Relaxed structures: Pnnm PtO2(100) on P4mm BaTiO3(110)

3 cells of PtO2(100) on 2 of BaTiO3(110), with [01-1] along [1-10]; the film is strained by +4.2% and +1.7% in the plane and −3.4% along its normal. The learned potential PET-MAD placed the film on the substrate, for up to three pairs of terminations. DFT then relaxed up to 6 Å on each side of the interface, with the rest of the substrate held and the rest of the film rigid, and the same atoms of each slab alone.

The interface (14 Ba, 102 O, 30 Pt and 14 Ti atoms), relaxed in r2SCAN+rVV10:
160
Lattice="0 5.6231 0 -8.0758 0 0 0 0 56" pbc="T T F"
O -6.103 1.396 7.345
O -2.065 1.396 7.345
Ba -4.04 5.618 8.366
Ba -0.002 5.618 8.366
O -4.111 2.929 8.528
O -0.073 2.929 8.528
Ti -6.017 2.592 8.609
Ti -1.979 2.592 8.609
O -6.12 4.353 9.852
O -2.082 4.353 9.852
O -6.091 1.456 10.016
O -2.053 1.456 10.016
Ti -5.972 5.542 11.322
Ti -1.935 5.542 11.322
O -4.129 5.612 11.319
O -0.091 5.612 11.319
Ba -8.06 2.79 11.365
Ba -4.022 2.79 11.365
O -6.101 1.406 12.747
O -2.063 1.406 12.747
O -6.101 4.217 12.747
O -2.063 4.217 12.747
Ba -8.063 0 14.153
Ba -4.025 0 14.153
Ti -5.989 2.812 14.153
O -4.123 2.812 14.153
Ti -1.951 2.812 14.153
O -0.085 2.812 14.153
O -6.101 1.406 15.559
O -2.063 1.406 15.559
O -6.101 4.217 15.559
O -2.063 4.217 15.559
Ti -5.989 0 16.965
O -4.123 0 16.965
Ti -1.951 0 16.965
O -0.085 0 16.965
Ba -8.063 2.812 16.965
Ba -4.025 2.812 16.965
O -6.101 1.406 18.37
O -2.063 1.406 18.37
O -6.101 4.217 18.37
O -2.063 4.217 18.37
Ba -8.063 0 19.776
Ba -4.025 0 19.776
Ti -5.989 2.812 19.776
O -4.123 2.812 19.776
Ti -1.951 2.812 19.776
O -0.085 2.812 19.776
O -2.066 1.442 21.148
O -6.108 1.427 21.204
O -6.105 4.231 21.198
O -2.061 4.238 21.196
Ti -5.99 5.592 22.546
O -4.158 0.016 22.568
O -0.068 0.014 22.612
Ba -3.986 2.816 22.582
Ba -0.027 2.803 22.557
Ti -1.931 5.583 22.652
O -2.11 1.451 23.931
O -6.087 4.268 24.037
O -2.117 4.328 24.037
O -6.057 1.401 24.079
O -0.18 2.909 25.126
Ti -5.963 2.79 25.282
Ba -4.049 0.004 25.393
Ti -1.908 2.651 25.441
Ba -7.979 0.018 25.504
O -4.103 2.91 25.46
O -1.952 0.96 26.436
O -6.616 2.145 26.843
O -1.493 3.177 27.429
O -6.628 4.817 27.422
O -4.249 1.25 27.733
Pt -7.572 3.205 28.231
Pt -2.338 1.472 28.306
Pt -4.941 5.123 28.465
O -0.317 1.453 28.84
O -2.973 5.223 28.925
O -5.647 3.313 28.959
O -0.306 4.292 29.764
O -5.702 0.553 29.919
O -2.963 2.374 29.976
Pt -7.66 0.465 30.436
Pt -4.938 2.33 30.511
Pt -2.226 4.202 30.471
O -1.509 0.382 31.062
O -6.922 2.272 31.057
O -4.189 4.133 31.094
O -1.504 3.195 32.039
O -6.908 5.069 32.02
O -4.207 1.32 32.071
Pt -2.245 1.388 32.638
Pt -7.637 3.266 32.633
Pt -4.945 5.14 32.641
O -0.295 1.46 33.225
O -5.678 3.334 33.225
O -2.986 5.209 33.225
O -5.675 0.518 34.202
O -2.983 2.393 34.202
O -0.291 4.267 34.202
Pt -7.636 0.453 34.798
Pt -4.944 2.327 34.798
Pt -2.253 4.202 34.798
O -1.523 0.389 35.394
O -6.907 2.263 35.394
O -4.215 4.137 35.394
O -4.217 1.327 36.377
O -1.525 3.201 36.377
O -6.909 5.076 36.377
Pt -2.254 1.391 36.97
Pt -7.638 3.266 36.97
Pt -4.946 5.14 36.97
O -0.295 1.46 37.572
O -5.678 3.334 37.572
O -2.986 5.209 37.572
O -5.675 0.518 38.549
O -2.983 2.393 38.549
O -0.291 4.267 38.549
Pt -7.636 0.453 39.145
Pt -4.944 2.327 39.145
Pt -2.253 4.202 39.145
O -1.523 0.389 39.741
O -6.907 2.263 39.741
O -4.215 4.137 39.741
O -4.217 1.327 40.724
O -1.525 3.201 40.724
O -6.909 5.076 40.724
Pt -2.254 1.391 41.317
Pt -7.638 3.266 41.317
Pt -4.946 5.14 41.317
O -0.295 1.46 41.919
O -5.678 3.334 41.919
O -2.986 5.209 41.919
O -5.675 0.518 42.896
O -2.983 2.393 42.896
O -0.291 4.267 42.896
Pt -7.636 0.453 43.492
Pt -4.944 2.327 43.492
Pt -2.253 4.202 43.492
O -1.509 0.373 44.114
O -6.893 2.247 44.114
O -4.201 4.121 44.114
O -4.212 1.32 45.049
O -1.52 3.194 45.049
O -6.904 5.068 45.049
Pt -2.257 1.393 45.669
Pt -7.641 3.268 45.669
Pt -4.949 5.142 45.669
O -0.307 1.474 46.312
O -5.691 3.349 46.312
O -2.999 5.223 46.312
O -5.667 0.498 47.229
O -2.975 2.372 47.229
O -0.283 4.247 47.229
Pt -7.632 0.444 47.817
Pt -4.94 2.319 47.817
Pt -2.248 4.193 47.817
O -1.368 0.177 48.623
O -6.752 2.051 48.623
O -4.06 3.925 48.623

The strained slab of Pnnm PtO2(100) alone (60 O and 30 Pt atoms), relaxed in r2SCAN+rVV10:
90
Lattice="0 5.6231 0 -8.0758 0 0 0 0 34.56" pbc="T T F"
O -4.04 1.079 6.7
O -1.348 2.953 6.7
O -6.731 4.827 6.699
Pt -2.242 1.38 7.553
Pt -7.625 3.255 7.553
Pt -4.934 5.129 7.553
O -0.289 1.437 8.135
O -5.673 3.311 8.135
O -2.982 5.185 8.135
O -5.709 0.521 9.073
O -3.017 2.395 9.073
O -0.325 4.269 9.072
Pt -7.657 0.442 9.696
Pt -4.965 2.317 9.696
Pt -2.273 4.191 9.697
O -1.53 0.359 10.304
O -6.914 2.234 10.304
O -4.222 4.108 10.304
O -4.225 1.3 11.261
O -1.533 3.175 11.262
O -6.916 5.049 11.261
Pt -2.271 1.374 11.86
Pt -7.655 3.249 11.86
Pt -4.963 5.123 11.86
O -0.315 1.444 12.448
O -5.699 3.319 12.448
O -3.007 5.193 12.448
O -5.696 0.503 13.425
O -3.004 2.377 13.425
O -0.312 4.251 13.425
Pt -7.657 0.437 14.021
Pt -4.965 2.312 14.021
Pt -2.273 4.186 14.021
O -1.543 0.373 14.617
O -6.927 2.247 14.617
O -4.235 4.122 14.617
O -4.237 1.311 15.6
O -1.545 3.186 15.6
O -6.929 5.06 15.6
Pt -2.275 1.376 16.194
Pt -7.658 3.25 16.194
Pt -4.966 5.124 16.194
O -0.315 1.444 16.796
O -5.699 3.319 16.796
O -3.007 5.193 16.796
O -5.696 0.503 17.772
O -3.004 2.377 17.772
O -0.312 4.251 17.772
Pt -7.657 0.437 18.368
Pt -4.965 2.312 18.368
Pt -2.273 4.186 18.368
O -1.543 0.373 18.964
O -6.927 2.247 18.964
O -4.235 4.122 18.964
O -4.237 1.311 19.947
O -1.545 3.186 19.947
O -6.929 5.06 19.947
Pt -2.275 1.376 20.541
Pt -7.658 3.25 20.541
Pt -4.966 5.124 20.541
O -0.315 1.444 21.143
O -5.699 3.319 21.143
O -3.007 5.193 21.143
O -5.696 0.503 22.119
O -3.004 2.377 22.119
O -0.312 4.251 22.119
Pt -7.657 0.437 22.715
Pt -4.965 2.312 22.715
Pt -2.273 4.186 22.715
O -1.53 0.357 23.337
O -6.914 2.231 23.337
O -4.222 4.106 23.337
O -4.233 1.304 24.272
O -1.541 3.178 24.272
O -6.925 5.053 24.272
Pt -2.277 1.378 24.892
Pt -7.661 3.252 24.892
Pt -4.969 5.126 24.892
O -0.327 1.458 25.535
O -5.711 3.333 25.535
O -3.019 5.207 25.535
O -5.687 0.482 26.453
O -2.995 2.356 26.453
O -0.303 4.231 26.453
Pt -7.652 0.429 27.041
Pt -4.96 2.303 27.041
Pt -2.268 4.177 27.041
O -1.389 0.161 27.846
O -6.773 2.035 27.846
O -4.081 3.91 27.846
